Relaxed structures from a DFT study of Ir(EtCp)(cod) adsorbed on Si-terminated IrSi(011) (axes b < a < c)

They can include metastable forms and reference structures, such as a clean host or a free molecule. Learned potentials proposed many of the starting structures, and made any amorphous part.

A slab (C15H21Ir49Si48), relaxed in rev-vdW-DF2 with the first 48 atoms held:
133
Lattice="13.176 0 0 -5.5698 11.9409 0 0 0 27.5" pbc="T T F"
Si 6.923 2.416 6
Si -0.296 2.818 6
Si 2.237 5.401 6
Si 8.194 5.803 6
Si -2.449 8.386 6
Si 3.507 8.788 6
Si 6.04 11.371 6
Si -1.179 11.774 6
Ir 0.398 0.6 6.788
Ir 4.62 2.107 6.788
Ir 8.888 3.585 6.788
Ir -0.066 5.092 6.788
Ir 4.201 6.571 6.788
Ir 8.423 8.078 6.788
Ir -0.485 9.556 6.788
Ir 3.737 11.063 6.788
Ir 6.696 0.194 7.05
Ir 10.963 1.672 7.05
Ir 2.009 3.179 7.05
Ir 6.277 4.657 7.05
Ir -2.677 6.164 7.05
Ir 1.59 7.643 7.05
Ir 5.812 9.15 7.05
Ir -3.096 10.628 7.05
Si 2.703 0.961 7.837
Si 8.66 1.364 7.837
Si 11.193 3.947 7.837
Si 3.973 4.349 7.837
Si 6.506 6.932 7.837
Si -0.713 7.334 7.837
Si 1.82 9.917 7.837
Si 7.777 10.319 7.837
Si 12.434 0.724 8.916
Si 5.215 1.126 8.916
Si 7.747 3.709 8.916
Si 0.528 4.111 8.916
Si 3.061 6.694 8.916
Si 9.018 7.096 8.916
Si -1.625 9.68 8.916
Si 4.331 10.082 8.916
Ir 10.131 0.415 9.704
Ir 1.222 1.894 9.704
Ir 5.444 3.401 9.704
Ir 9.712 4.879 9.704
Ir 0.758 6.386 9.704
Ir 5.025 7.864 9.704
Ir -3.929 9.371 9.704
Ir 0.339 10.849 9.704
Ir 7.524 1.506 9.915
Ir -1.374 2.978 9.914
Ir 2.84 4.49 9.916
Ir 7.113 5.96 9.914
Ir -1.848 7.478 9.913
Ir 2.427 8.948 9.914
Ir 6.637 10.462 9.906
Ir -2.257 11.934 9.901
Si 3.511 2.273 10.748
Si 9.507 2.65 10.743
Si -1.172 5.261 10.742
Si 7.316 8.252 10.723
Si 0.133 8.624 10.74
Si 2.624 11.231 10.746
Si -4.548 11.604 10.727
Si 4.819 5.636 10.752
Si 0.116 2.142 11.885
Si 6.14 2.507 11.886
Si 8.599 5.119 11.875
Si 1.461 5.486 11.884
Si 3.909 8.117 11.884
Si -3.261 8.485 11.907
Si -0.772 11.106 11.878
Si 5.247 11.45 11.877
Ir 6.848 0.292 12.604
Ir 10.986 1.845 12.587
Ir 2.16 3.271 12.607
Ir 6.294 4.84 12.608
Ir -2.526 6.259 12.59
Ir 1.605 7.827 12.594
Ir 5.974 9.238 12.559
Ir -3.079 10.816 12.555
Ir 4.202 1.352 12.809
Ir 8.379 2.883 12.81
Ir -0.481 4.335 12.805
Ir 3.689 5.878 12.814
Ir 7.999 7.309 12.754
Ir -1.006 8.857 12.798
Ir 3.314 10.306 12.807
Ir 7.48 11.815 12.767
Si 9.105 0.645 13.419
Si 1.859 1.038 13.402
Si 4.416 3.632 13.418
Si 10.365 4.038 13.394
Si -0.271 6.62 13.409
Si 5.669 7.05 13.412
Si 0.973 10.017 13.416
Si 8.207 9.592 13.558
H 8.343 5.678 15.142
H -3.156 8.144 15.069
H 7.488 8.835 15.622
C 8.401 9.536 15.569
H 7.399 11.449 15.569
H -2.051 10.449 15.807
C -3.485 8.834 15.862
H -2.242 5.716 15.985
C 8.195 5.86 16.207
C 8.086 10.886 16.225
H 5.965 6.184 16.319
H -4.17 11.486 16.26
H -1.466 8.94 16.497
C -2.339 9.612 16.473
C 6.919 6.108 16.837
H 10.701 4.302 17.003
C 10.643 5.407 17.003
C 9.212 5.792 17.221
Ir 8.405 7.862 17.17
H 6.355 10.569 17.466
C 7.437 10.728 17.606
H -0.523 5.67 17.773
C -2.683 10.081 17.897
H -2.968 11.144 17.911
C -1.549 5.971 18.026
H -1.588 7.071 18.041
C 7.135 6.265 18.222
H 7.535 11.664 18.19
C 7.978 9.56 18.406
C 8.554 6.122 18.465
C -3.805 9.242 18.508
H -1.793 10.001 18.54
H -1.761 5.609 19.044
H 6.382 6.503 18.97
H 7.344 9.273 19.253
H 9.032 6.171 19.441
H -3.514 8.695 19.412

A slab (C15H21Ir49Si48), relaxed in rev-vdW-DF2 with the first 48 atoms held:
133
Lattice="13.176 0 0 -5.5698 11.9409 0 0 0 27.5" pbc="T T F"
Si 6.923 2.416 6
Si -0.296 2.818 6
Si 2.237 5.401 6
Si 8.194 5.803 6
Si -2.449 8.386 6
Si 3.507 8.788 6
Si 6.04 11.371 6
Si -1.179 11.774 6
Ir 0.398 0.6 6.788
Ir 4.62 2.107 6.788
Ir 8.888 3.585 6.788
Ir -0.066 5.092 6.788
Ir 4.201 6.571 6.788
Ir 8.423 8.078 6.788
Ir -0.485 9.556 6.788
Ir 3.737 11.063 6.788
Ir 6.696 0.194 7.05
Ir 10.963 1.672 7.05
Ir 2.009 3.179 7.05
Ir 6.277 4.657 7.05
Ir -2.677 6.164 7.05
Ir 1.59 7.643 7.05
Ir 5.812 9.15 7.05
Ir -3.096 10.628 7.05
Si 2.703 0.961 7.837
Si 8.66 1.364 7.837
Si 11.193 3.947 7.837
Si 3.973 4.349 7.837
Si 6.506 6.932 7.837
Si -0.713 7.334 7.837
Si 1.82 9.917 7.837
Si 7.777 10.319 7.837
Si 12.434 0.724 8.916
Si 5.215 1.126 8.916
Si 7.747 3.709 8.916
Si 0.528 4.111 8.916
Si 3.061 6.694 8.916
Si 9.018 7.096 8.916
Si -1.625 9.68 8.916
Si 4.331 10.082 8.916
Ir 10.131 0.415 9.704
Ir 1.222 1.894 9.704
Ir 5.444 3.401 9.704
Ir 9.712 4.879 9.704
Ir 0.758 6.386 9.704
Ir 5.025 7.864 9.704
Ir -3.929 9.371 9.704
Ir 0.339 10.849 9.704
Ir 7.526 1.504 9.916
Ir -1.376 2.979 9.916
Ir 2.837 4.495 9.914
Ir 7.116 5.963 9.911
Ir -1.852 7.47 9.901
Ir 2.425 8.946 9.912
Ir 6.64 10.461 9.913
Ir -2.257 11.932 9.91
Si 3.515 2.274 10.73
Si 9.507 2.651 10.748
Si -1.162 5.26 10.749
Si 4.826 5.637 10.721
Si 7.313 8.246 10.739
Si 2.626 11.228 10.746
Si -4.556 11.612 10.739
Si 0.136 8.608 10.753
Si 0.101 2.154 11.882
Si 6.148 2.493 11.879
Si 8.605 5.136 11.883
Si 1.403 5.517 11.902
Si 3.894 8.122 11.878
Si -3.228 8.463 11.867
Si -0.768 11.085 11.883
Si 5.254 11.461 11.884
Ir 6.844 0.282 12.605
Ir 10.981 1.856 12.607
Ir 2.157 3.275 12.567
Ir 6.295 4.837 12.581
Ir -2.504 6.253 12.558
Ir 1.597 7.823 12.616
Ir 5.957 9.242 12.595
Ir -3.082 10.808 12.572
Ir 4.198 1.342 12.79
Ir 8.375 2.892 12.81
Ir -0.48 4.349 12.813
Ir 3.68 5.863 12.766
Ir 8.005 7.324 12.801
Ir -1.005 8.825 12.801
Ir 3.318 10.31 12.81
Ir 7.49 11.848 12.804
Si 9.099 0.649 13.418
Si 1.866 1.065 13.404
Si 4.418 3.624 13.387
Si 10.362 4.048 13.405
Si 5.662 7.022 13.392
Si 8.209 9.613 13.392
Si 0.98 10.004 13.423
Si -0.288 6.616 13.727
H 2.008 5.44 14.593
H -1.969 8.98 14.836
H 9.559 7.437 15.166
H 3.004 7.819 15.26
H -2.453 5.474 15.485
C 1.742 5.437 15.648
H 0.511 3.564 15.825
C -2.063 8.737 15.918
H 0.11 9.1 15.996
C -2.997 7.529 16.077
C 0.959 4.433 16.305
C -2.25 6.222 16.26
H 4.174 7.086 16.348
C 3.155 7.515 16.311
H -2.494 9.653 16.365
Ir -0.083 6.405 16.537
C -0.68 8.499 16.465
C 2.198 6.401 16.609
H 9.475 7.671 16.914
H 3.869 9.453 16.943
H 2.119 9.257 17.119
C 3.082 8.737 17.221
C -1.869 5.712 17.529
H -1.822 4.619 17.607
C 0.989 4.737 17.709
C -0.499 8.091 17.818
C 1.732 5.933 17.894
H 0.446 8.372 18.292
H 3.226 8.479 18.282
H 0.488 4.177 18.495
H -2.504 8.533 18.477
C -2.091 6.422 18.848
H 1.892 6.432 18.847
C -1.662 7.894 18.784
H 10.026 6.322 19.151
H -1.5 5.903 19.62
H -1.362 8.239 19.785

A slab (C15H21Ir49Si48), relaxed in rev-vdW-DF2 with the first 48 atoms held:
133
Lattice="13.176 0 0 -5.5698 11.9409 0 0 0 27.5" pbc="T T F"
Si 6.923 2.416 6
Si -0.296 2.818 6
Si 2.237 5.401 6
Si 8.194 5.803 6
Si -2.449 8.386 6
Si 3.507 8.788 6
Si 6.04 11.371 6
Si -1.179 11.774 6
Ir 0.398 0.6 6.788
Ir 4.62 2.107 6.788
Ir 8.888 3.585 6.788
Ir -0.066 5.092 6.788
Ir 4.201 6.571 6.788
Ir 8.423 8.078 6.788
Ir -0.485 9.556 6.788
Ir 3.737 11.063 6.788
Ir 6.696 0.194 7.05
Ir 10.963 1.672 7.05
Ir 2.009 3.179 7.05
Ir 6.277 4.657 7.05
Ir -2.677 6.164 7.05
Ir 1.59 7.643 7.05
Ir 5.812 9.15 7.05
Ir -3.096 10.628 7.05
Si 2.703 0.961 7.837
Si 8.66 1.364 7.837
Si 11.193 3.947 7.837
Si 3.973 4.349 7.837
Si 6.506 6.932 7.837
Si -0.713 7.334 7.837
Si 1.82 9.917 7.837
Si 7.777 10.319 7.837
Si 12.434 0.724 8.916
Si 5.215 1.126 8.916
Si 7.747 3.709 8.916
Si 0.528 4.111 8.916
Si 3.061 6.694 8.916
Si 9.018 7.096 8.916
Si -1.625 9.68 8.916
Si 4.331 10.082 8.916
Ir 10.131 0.415 9.704
Ir 1.222 1.894 9.704
Ir 5.444 3.401 9.704
Ir 9.712 4.879 9.704
Ir 0.758 6.386 9.704
Ir 5.025 7.864 9.704
Ir -3.929 9.371 9.704
Ir 0.339 10.849 9.704
Ir 7.524 1.505 9.915
Ir -1.374 2.978 9.912
Ir 2.84 4.489 9.917
Ir 7.112 5.96 9.915
Ir -1.847 7.478 9.913
Ir 2.427 8.948 9.914
Ir 6.637 10.461 9.907
Ir -2.256 11.934 9.898
Si 3.51 2.273 10.748
Si 9.506 2.65 10.739
Si -1.171 5.259 10.739
Si 7.316 8.249 10.724
Si 0.132 8.624 10.741
Si 2.623 11.231 10.746
Si -4.548 11.605 10.72
Si 4.82 5.636 10.753
Si 0.117 2.139 11.884
Si 6.137 2.504 11.887
Si 8.594 5.114 11.878
Si 1.462 5.482 11.884
Si 3.906 8.111 11.883
Si -3.263 8.48 11.91
Si -0.771 11.103 11.878
Si 5.242 11.442 11.874
Ir -3.081 10.816 12.54
Ir 6.845 0.288 12.606
Ir 10.984 1.838 12.579
Ir 2.157 3.267 12.61
Ir 6.293 4.838 12.614
Ir -2.528 6.253 12.584
Ir 1.602 7.825 12.591
Ir 5.97 9.232 12.555
Ir 4.199 1.348 12.808
Ir 8.377 2.876 12.806
Ir -0.483 4.33 12.804
Ir 3.687 5.874 12.814
Ir 8 7.304 12.756
Ir -1.011 8.854 12.802
Ir 3.311 10.3 12.806
Ir 7.478 11.81 12.756
Si 9.103 0.64 13.418
Si 1.854 1.031 13.407
Si 4.413 3.628 13.418
Si 10.364 4.027 13.384
Si -0.275 6.617 13.398
Si 5.666 7.047 13.422
Si 0.969 10.014 13.42
Si 8.202 9.591 13.548
H -2.878 8.711 15.203
H 7.522 5.595 15.387
H 6.874 11.189 15.443
H 10.164 5.95 15.522
C 8.326 9.591 15.548
H 7.624 8.654 15.587
C -3.459 9.25 15.967
H -2.475 11.168 16.118
C 7.605 10.796 16.171
C 8.076 5.794 16.307
H -4.847 11.608 16.322
C 9.495 5.978 16.382
H -0.784 5.82 16.513
H -1.066 7.562 16.726
C -2.629 10.259 16.731
H -1.626 9.822 16.866
Ir 8.592 7.918 17.122
H 5.881 10.002 17.19
C -0.851 6.625 17.261
C 6.864 10.42 17.461
C 7.526 5.949 17.609
C 9.865 6.231 17.744
H 0.137 6.72 17.73
H 6.476 5.871 17.876
C -3.25 10.569 18.104
H 6.657 11.323 18.067
H -3.809 11.517 18.088
C -1.924 6.324 18.307
C 7.593 9.389 18.301
C 8.618 6.263 18.496
C -4.172 9.439 18.565
H -1.694 5.362 18.801
H -2.453 10.702 18.85
H -1.91 7.084 19.106
H 6.964 8.913 19.063
H -3.849 8.948 19.491
H 8.542 6.416 19.572

A slab (C15H21Ir49Si48), relaxed in rev-vdW-DF2 with the first 48 atoms held:
133
Lattice="13.176 0 0 -5.5698 11.9409 0 0 0 27.5" pbc="T T F"
Si 6.923 2.416 6
Si -0.296 2.818 6
Si 2.237 5.401 6
Si 8.194 5.803 6
Si -2.449 8.386 6
Si 3.507 8.788 6
Si 6.04 11.371 6
Si -1.179 11.774 6
Ir 0.398 0.6 6.788
Ir 4.62 2.107 6.788
Ir 8.888 3.585 6.788
Ir -0.066 5.092 6.788
Ir 4.201 6.571 6.788
Ir 8.423 8.078 6.788
Ir -0.485 9.556 6.788
Ir 3.737 11.063 6.788
Ir 6.696 0.194 7.05
Ir 10.963 1.672 7.05
Ir 2.009 3.179 7.05
Ir 6.277 4.657 7.05
Ir -2.677 6.164 7.05
Ir 1.59 7.643 7.05
Ir 5.812 9.15 7.05
Ir -3.096 10.628 7.05
Si 2.703 0.961 7.837
Si 8.66 1.364 7.837
Si 11.193 3.947 7.837
Si 3.973 4.349 7.837
Si 6.506 6.932 7.837
Si -0.713 7.334 7.837
Si 1.82 9.917 7.837
Si 7.777 10.319 7.837
Si 12.434 0.724 8.916
Si 5.215 1.126 8.916
Si 7.747 3.709 8.916
Si 0.528 4.111 8.916
Si 3.061 6.694 8.916
Si 9.018 7.096 8.916
Si -1.625 9.68 8.916
Si 4.331 10.082 8.916
Ir 10.131 0.415 9.704
Ir 1.222 1.894 9.704
Ir 5.444 3.401 9.704
Ir 9.712 4.879 9.704
Ir 0.758 6.386 9.704
Ir 5.025 7.864 9.704
Ir -3.929 9.371 9.704
Ir 0.339 10.849 9.704
Ir 7.526 1.503 9.916
Ir -1.377 2.977 9.914
Ir 2.837 4.495 9.912
Ir 7.115 5.963 9.912
Ir -1.853 7.469 9.901
Ir 2.425 8.946 9.908
Ir 6.64 10.461 9.913
Ir -2.257 11.933 9.909
Si 3.517 2.274 10.729
Si 9.506 2.651 10.748
Si -1.162 5.26 10.749
Si 4.823 5.638 10.728
Si 7.313 8.245 10.739
Si 0.134 8.612 10.746
Si 2.627 11.227 10.748
Si -4.556 11.611 10.736
Si 0.1 2.157 11.881
Si 6.149 2.497 11.879
Si 8.605 5.139 11.883
Si 1.408 5.515 11.91
Si 3.899 8.121 11.877
Si -3.229 8.461 11.869
Si -0.765 11.087 11.883
Si 5.254 11.462 11.883
Ir 6.846 0.284 12.606
Ir 10.981 1.858 12.607
Ir 2.162 3.275 12.565
Ir 6.295 4.84 12.585
Ir -2.503 6.254 12.563
Ir 1.598 7.825 12.596
Ir 5.959 9.243 12.594
Ir -3.081 10.806 12.568
Ir 4.202 1.344 12.793
Ir 8.375 2.893 12.81
Ir -0.479 4.353 12.815
Ir 3.679 5.864 12.778
Ir 8.004 7.324 12.803
Ir -1.002 8.827 12.798
Ir 3.32 10.31 12.811
Ir 7.491 11.848 12.801
Si 9.1 0.65 13.419
Si 1.872 1.06 13.391
Si 4.419 3.627 13.394
Si 10.359 4.051 13.406
Si 5.661 7.027 13.401
Si 8.211 9.613 13.394
Si 0.983 10.004 13.421
Si -0.283 6.624 13.717
H -1.927 8.988 14.853
H 1.316 4.195 14.978
H 2.515 6.621 14.976
H 9.621 7.42 15.174
H -2.359 5.475 15.495
H 0.386 2.155 15.752
C 1.456 4.827 15.857
C 2.105 6.11 15.851
C -2.025 8.744 15.935
H 0.145 9.143 16.037
C -2.94 7.521 16.087
H -1.08 3.047 16.165
C -2.171 6.226 16.271
H -2.473 9.654 16.378
C -0.642 8.526 16.492
C -0.264 2.444 16.591
Ir -0.006 6.457 16.562
H 9.526 7.649 16.922
H -0.701 1.521 16.999
C 1.108 4.497 17.202
C 2.129 6.593 17.191
C -1.78 5.719 17.539
H 2.557 7.538 17.517
H -1.714 4.629 17.618
C 0.51 3.204 17.668
C -0.465 8.116 17.848
H 1.346 2.575 18.028
C 1.508 5.601 18.028
H 0.471 8.412 18.333
H -2.484 8.518 18.494
H -0.121 3.389 18.553
C -1.632 7.898 18.806
C -2.026 6.416 18.861
H 1.37 5.668 19.106
H 10.092 6.289 19.159
H -1.426 5.905 19.632
H -1.347 8.248 19.81
